Relaxed structures: P63/mmc Ru(10-10) on Cm AlGa3N4(010) [wurtzite (11-20)]

10 cells of Ru(10-10) on 2 of AlGa3N4(010), with [1-210] along [001]; the film is strained by +1.4% and −3.7% in the plane and +0.9% along its normal. The learned potential PET-MAD placed the film on the substrate, for up to three pairs of terminations. DFT then relaxed up to 6 Å on each side of the interface, with the rest of the substrate held and the rest of the film rigid, and the same atoms of each slab alone.

The interface (Al24Ga72N96Ru100), relaxed in r2SCAN+rVV10:
292
Lattice="5.4754 0 0 0.0019 20.5485 0 0 0 43.2" pbc="T T F"
N 0.877 0.645 6.914
N 0.878 10.92 6.914
N 2.756 3.216 7.022
N 0.904 5.853 6.956
N 2.712 8.364 6.969
N 2.757 13.491 7.022
N 0.905 16.127 6.956
N 2.713 18.639 6.969
Ga 1.083 2.449 7.178
Ga 2.538 5.029 7.163
Al 1.093 7.612 7.197
Ga 2.558 10.172 7.166
Ga 1.083 12.723 7.178
Ga 2.539 15.303 7.163
Al 1.094 17.886 7.197
Ga 2.558 20.446 7.166
Ga 5.45 0.002 8.482
N 3.646 0.691 8.522
Al 3.665 2.589 8.514
N 5.436 3.203 8.532
Ga 5.462 5.155 8.483
N 3.65 5.781 8.524
Ga 3.67 7.72 8.493
N 0.036 8.324 8.547
Ga 5.451 10.276 8.482
N 3.647 10.965 8.522
Al 3.666 12.863 8.514
N 5.436 13.478 8.532
Ga 5.463 15.429 8.483
N 3.65 16.055 8.524
Ga 3.671 17.995 8.493
N 0.037 18.598 8.547
Ga 2.737 0.014 10.139
N 0.9 0.633 10.103
Ga 0.919 2.582 10.14
N 2.783 3.173 10.121
Ga 2.731 5.136 10.133
N 0.909 5.814 10.108
Al 0.922 7.716 10.139
N 2.714 8.336 10.116
Ga 2.739 10.288 10.139
N 0.901 10.908 10.103
Ga 0.92 12.856 10.14
N 2.785 13.447 10.121
Ga 2.732 15.41 10.133
N 0.91 16.088 10.108
Al 0.923 17.991 10.139
N 2.715 18.61 10.116
Ga 0 -0.001 11.696
N 3.658 0.689 11.696
Al 3.653 2.587 11.696
N 5.441 3.205 11.696
Ga 0.01 5.158 11.696
N 3.652 5.774 11.696
Ga 3.652 7.718 11.696
N 0.042 8.312 11.696
Ga 0.001 10.273 11.696
N 3.659 10.964 11.696
Al 3.654 12.861 11.696
N 5.442 13.48 11.696
Ga 0.011 15.432 11.696
N 3.653 16.049 11.696
Ga 3.653 17.992 11.696
N 0.042 18.586 11.696
Ga 2.747 0.021 13.277
N 0.914 0.637 13.277
Ga 0.914 2.581 13.277
N 2.779 3.175 13.277
Ga 2.738 5.136 13.277
N 0.921 5.827 13.277
Al 0.916 7.724 13.277
N 2.704 8.342 13.277
Ga 2.748 10.295 13.277
N 0.915 10.912 13.277
Ga 0.915 12.855 13.277
N 2.78 13.449 13.277
Ga 2.739 15.41 13.277
N 0.922 16.101 13.277
Al 0.917 17.998 13.277
N 2.704 18.617 13.277
Ga 0 -0.001 14.858
N 3.658 0.689 14.858
Al 3.653 2.587 14.858
N 5.441 3.205 14.858
Ga 0.01 5.158 14.858
N 3.652 5.774 14.858
Ga 3.652 7.718 14.858
N 0.042 8.312 14.858
Ga 0.001 10.273 14.858
N 3.659 10.964 14.858
Al 3.654 12.861 14.858
N 5.442 13.48 14.858
Ga 0.011 15.432 14.858
N 3.653 16.049 14.858
Ga 3.653 17.992 14.858
N 0.042 18.586 14.858
Ga 2.747 0.021 16.439
N 0.914 0.637 16.439
Ga 0.914 2.581 16.439
N 2.779 3.175 16.439
Ga 2.738 5.136 16.439
N 0.921 5.827 16.439
Al 0.916 7.724 16.439
N 2.704 8.342 16.439
Ga 2.748 10.295 16.439
N 0.915 10.912 16.439
Ga 0.915 12.855 16.439
N 2.78 13.449 16.439
Ga 2.739 15.41 16.439
N 0.922 16.101 16.439
Al 0.917 17.998 16.439
N 2.704 18.617 16.439
Ga 0 -0.001 18.019
N 3.658 0.689 18.019
Al 3.653 2.587 18.019
N 5.441 3.205 18.019
Ga 0.01 5.158 18.019
N 3.652 5.774 18.019
Ga 3.652 7.718 18.019
N 0.042 8.312 18.019
Ga 0.001 10.273 18.019
N 3.659 10.964 18.019
Al 3.654 12.861 18.019
N 5.442 13.48 18.019
Ga 0.011 15.432 18.019
N 3.653 16.049 18.019
Ga 3.653 17.992 18.019
N 0.042 18.586 18.019
Ga 2.745 0.025 19.587
N 0.918 0.646 19.59
Ga 0.916 2.588 19.614
N 2.783 3.181 19.609
Ga 2.737 5.141 19.603
N 0.918 5.826 19.596
Al 0.914 7.73 19.596
N 2.705 8.342 19.6
Ga 2.749 10.292 19.617
N 0.912 10.907 19.614
Ga 0.925 12.846 19.58
N 2.777 13.452 19.573
Ga 2.738 15.409 19.592
N 0.927 16.096 19.589
Al 0.925 17.994 19.586
N 2.707 18.624 19.589
Al 3.674 12.852 21.119
N 5.455 13.467 21.15
Ga 3.675 17.993 21.143
N 3.669 0.684 21.16
Al 3.667 2.583 21.188
N 5.461 3.202 21.215
Ga 5.47 5.154 21.161
N 3.64 5.778 21.197
Ga 3.648 7.731 21.185
N 0.027 8.336 21.161
Ga 5.468 10.288 21.209
N 3.644 10.958 21.219
Ga 0.004 15.411 21.153
N 3.662 16.061 21.159
N 0.05 18.589 21.158
Ga 0.007 20.544 21.157
N 2.787 13.518 22.63
Ga 2.74 0.015 22.717
N 0.924 0.623 22.736
N 0.93 5.895 22.705
Al 0.916 7.787 22.732
Ga 0.975 12.87 22.72
Ga 2.727 15.447 22.74
N 0.924 16.067 22.71
Al 0.933 17.936 22.719
N 2.695 18.625 22.713
Ga 0.932 2.568 22.846
N 2.785 3.149 22.778
Ga 2.703 5.099 22.766
N 2.693 8.38 22.757
N 0.91 10.938 22.808
Ga 2.743 10.335 22.873
Al 3.757 13.033 24.106
N 3.729 0.675 24.242
Ga 5.431 5.245 24.183
N 5.414 8.428 24.219
Ga 3.681 18.001 24.222
Al 3.733 2.604 24.348
N 5.46 3.313 24.342
Ga 3.552 7.626 24.326
N 0.057 13.533 24.253
N 3.642 16.043 24.314
N 0.05 18.426 24.268
Ga 0.1 20.355 24.27
N 3.577 5.698 24.354
Ga 5.435 10.466 24.436
N 3.639 11.19 24.375
Ga 0.065 15.46 24.357
Ru 3.122 0.379 26.09
Ru 0.429 8.458 26.128
Ru 3.171 4.595 26.217
Ru 0.39 12.737 26.179
Ru 0.436 4.315 26.343
Ru 3.11 12.489 26.347
Ru 3.138 16.734 26.274
Ru 0.412 17.015 26.269
Ru 0.444 0.525 26.514
Ru 3.115 8.694 26.453
Ru 1.746 14.725 27.018
Ru 4.5 14.725 27.026
Ru 1.927 2.408 27.085
Ru 4.452 2.393 27.121
Ru 1.752 6.551 27.081
Ru 4.55 6.556 27.079
Ru 1.621 10.588 27.079
Ru 4.569 10.586 27.102
Ru 1.845 18.948 27.08
Ru 4.466 18.96 27.067
Ru 4.511 16.819 28.541
Ru 1.793 4.478 28.603
Ru 4.518 4.481 28.587
Ru 1.749 12.688 28.601
Ru 4.502 12.689 28.581
Ru 1.76 16.813 28.557
Ru 1.813 0.379 28.72
Ru 4.491 0.373 28.702
Ru 1.749 8.582 28.692
Ru 4.525 8.573 28.668
Ru 0.389 14.759 29.324
Ru 3.138 14.757 29.324
Ru 0.415 2.437 29.374
Ru 3.161 2.447 29.41
Ru 0.407 6.522 29.366
Ru 3.153 6.524 29.373
Ru 3.134 10.646 29.365
Ru 0.384 10.651 29.388
Ru 3.149 18.841 29.36
Ru 0.407 18.858 29.358
Ru 3.141 12.704 30.943
Ru 0.404 16.805 30.945
Ru 3.144 16.801 30.948
Ru 0.404 0.369 30.966
Ru 3.145 0.364 30.985
Ru 0.408 4.479 30.959
Ru 3.149 4.485 30.979
Ru 0.403 8.586 30.979
Ru 3.145 8.591 30.964
Ru 0.4 12.708 30.958
Ru 1.774 2.425 31.748
Ru 4.512 2.425 31.748
Ru 1.774 6.535 31.748
Ru 4.512 6.535 31.748
Ru 1.774 10.645 31.748
Ru 4.512 10.645 31.748
Ru 1.775 14.754 31.748
Ru 4.513 14.754 31.748
Ru 1.775 18.864 31.748
Ru 4.513 18.864 31.748
Ru 1.775 0.369 33.332
Ru 4.513 0.369 33.332
Ru 1.775 4.479 33.332
Ru 4.513 4.479 33.332
Ru 1.776 8.589 33.332
Ru 4.513 8.589 33.332
Ru 1.776 12.698 33.332
Ru 4.514 12.698 33.332
Ru 1.776 16.808 33.332
Ru 4.514 16.808 33.332
Ru 0.406 2.424 34.108
Ru 3.144 2.424 34.108
Ru 0.406 6.533 34.108
Ru 3.144 6.533 34.108
Ru 0.407 10.643 34.108
Ru 3.144 10.643 34.108
Ru 0.407 14.752 34.108
Ru 3.145 14.752 34.108
Ru 0.407 18.862 34.108
Ru 3.145 18.862 34.108
Ru 0.409 0.367 35.648
Ru 3.147 0.367 35.648
Ru 0.41 4.476 35.648
Ru 3.148 4.476 35.648
Ru 0.41 8.586 35.648
Ru 3.148 8.586 35.648
Ru 0.411 12.696 35.648
Ru 3.148 12.696 35.648
Ru 0.411 16.806 35.648
Ru 3.149 16.806 35.648
Ru 1.778 2.421 36.34
Ru 4.515 2.421 36.34
Ru 1.778 6.531 36.34
Ru 4.516 6.531 36.34
Ru 1.778 10.641 36.34
Ru 4.516 10.641 36.34
Ru 1.779 14.75 36.34
Ru 4.516 14.75 36.34
Ru 1.779 18.86 36.34
Ru 4.517 18.86 36.34

The strained slab of P63/mmc Ru(10-10) alone (Ru100), relaxed in r2SCAN+rVV10:
100
Lattice="5.4754 0 0 0.0019 20.5485 0 0 0 23.04" pbc="T T F"
Ru 0.422 0.368 6.477
Ru 3.159 0.368 6.477
Ru 0.422 4.478 6.477
Ru 3.16 4.478 6.477
Ru 0.422 8.588 6.477
Ru 3.16 8.588 6.477
Ru 0.423 12.697 6.477
Ru 3.16 12.697 6.477
Ru 0.423 16.807 6.477
Ru 3.161 16.807 6.477
Ru 1.791 2.423 7.223
Ru 4.528 2.423 7.223
Ru 1.791 6.533 7.223
Ru 4.529 6.533 7.223
Ru 1.791 10.643 7.223
Ru 4.529 10.643 7.223
Ru 1.792 14.752 7.223
Ru 4.529 14.752 7.223
Ru 1.792 18.862 7.223
Ru 4.53 18.862 7.223
Ru 1.791 0.368 8.767
Ru 4.529 0.368 8.767
Ru 1.791 4.478 8.767
Ru 4.529 4.478 8.767
Ru 1.792 8.588 8.767
Ru 4.529 8.588 8.767
Ru 1.792 12.697 8.767
Ru 4.53 12.697 8.767
Ru 1.792 16.807 8.767
Ru 4.53 16.807 8.767
Ru 0.422 2.423 9.541
Ru 3.16 2.423 9.541
Ru 0.422 6.533 9.541
Ru 3.16 6.533 9.541
Ru 0.423 10.643 9.541
Ru 3.16 10.643 9.541
Ru 0.423 14.752 9.541
Ru 3.161 14.752 9.541
Ru 0.424 18.862 9.541
Ru 3.161 18.862 9.541
Ru 0.422 0.368 11.127
Ru 3.159 0.368 11.127
Ru 0.422 4.478 11.127
Ru 3.16 4.478 11.127
Ru 0.422 8.588 11.127
Ru 3.16 8.588 11.127
Ru 0.423 12.697 11.127
Ru 3.161 12.697 11.127
Ru 0.423 16.807 11.127
Ru 3.161 16.807 11.127
Ru 1.79 2.423 11.905
Ru 4.528 2.423 11.905
Ru 1.791 6.533 11.905
Ru 4.528 6.533 11.905
Ru 1.791 10.643 11.905
Ru 4.529 10.643 11.905
Ru 1.792 14.752 11.905
Ru 4.529 14.752 11.905
Ru 1.792 18.862 11.905
Ru 4.53 18.862 11.905
Ru 1.792 0.367 13.489
Ru 4.529 0.367 13.489
Ru 1.792 4.477 13.489
Ru 4.53 4.477 13.489
Ru 1.792 8.587 13.489
Ru 4.53 8.587 13.489
Ru 1.793 12.697 13.489
Ru 4.53 12.697 13.489
Ru 1.793 16.806 13.489
Ru 4.531 16.806 13.489
Ru 0.422 2.422 14.265
Ru 3.16 2.422 14.265
Ru 0.423 6.531 14.265
Ru 3.161 6.531 14.265
Ru 0.423 10.641 14.265
Ru 3.161 10.641 14.265
Ru 0.424 14.751 14.265
Ru 3.161 14.751 14.265
Ru 0.424 18.86 14.265
Ru 3.162 18.86 14.265
Ru 0.426 0.365 15.805
Ru 3.164 0.365 15.805
Ru 0.426 4.475 15.805
Ru 3.164 4.475 15.805
Ru 0.427 8.584 15.805
Ru 3.164 8.584 15.805
Ru 0.427 12.694 15.805
Ru 3.165 12.694 15.805
Ru 0.428 16.804 15.805
Ru 3.165 16.804 15.805
Ru 1.794 2.419 16.498
Ru 4.532 2.419 16.498
Ru 1.794 6.529 16.498
Ru 4.532 6.529 16.498
Ru 1.795 10.639 16.498
Ru 4.533 10.639 16.498
Ru 1.795 14.748 16.498
Ru 4.533 14.748 16.498
Ru 1.796 18.858 16.498
Ru 4.533 18.858 16.498
